Relaxed point defects in NiPd5 (Cmmm)

Each is one defect in a periodic cell, named by the atoms that it adds and removes. Nearby atoms may have rearranged, and its site needn't be the most stable one. Unless it was free, the lattice is the bulk crystal's, which may come from another functional.

One interstitial H atom (HNi6Pd30, net moment 16.4 μB), relaxed in r2SCAN with the lattice free:
37
Lattice="0 0 7.8109 -5.7582 -5.7799 -3.9054 11.5361 -0.0198 7.8109" pbc="T T T"
Pd -3.852 -5.759 -1.955
Ni -1.921 -5.756 -0.009
Pd -3.867 -3.884 -0.002
Pd -0.031 -3.908 0.004
Pd -0.003 -5.771 1.951
Pd -3.855 -5.744 1.951
Pd -1.932 -3.862 1.951
Pd 1.913 -3.879 1.951
Pd -0.015 -1.885 1.951
Ni -1.921 -5.756 3.911
Ni 1.917 -5.78 3.899
Ni 5.761 -5.775 3.912
Pd -3.867 -3.884 3.904
Pd -0.031 -3.908 3.898
Pd 3.833 -3.913 3.896
Pd 1.924 -1.859 3.883
Pd -0.014 -5.776 5.856
Pd 3.851 -5.782 5.856
Pd -1.934 -3.866 5.856
Pd 1.916 -3.912 5.856
Pd 5.764 -3.876 5.856
H 1.904 -2.026 5.856
Pd -0.035 -1.883 5.856
Pd 3.854 -1.889 5.856
Pd 7.678 -1.895 5.856
Ni 1.917 -5.78 7.813
Ni 5.761 -5.775 7.8
Pd 3.833 -3.913 7.816
Pd 1.924 -1.859 7.829
Pd 5.772 -1.862 7.81
Pd 9.61 -1.869 7.81
Pd 3.837 -5.777 9.762
Pd 5.761 -3.875 9.762
Pd 3.835 -1.893 9.762
Pd 7.678 -1.89 9.762
Pd 5.772 -1.862 11.713
Pd 9.61 -1.869 11.713
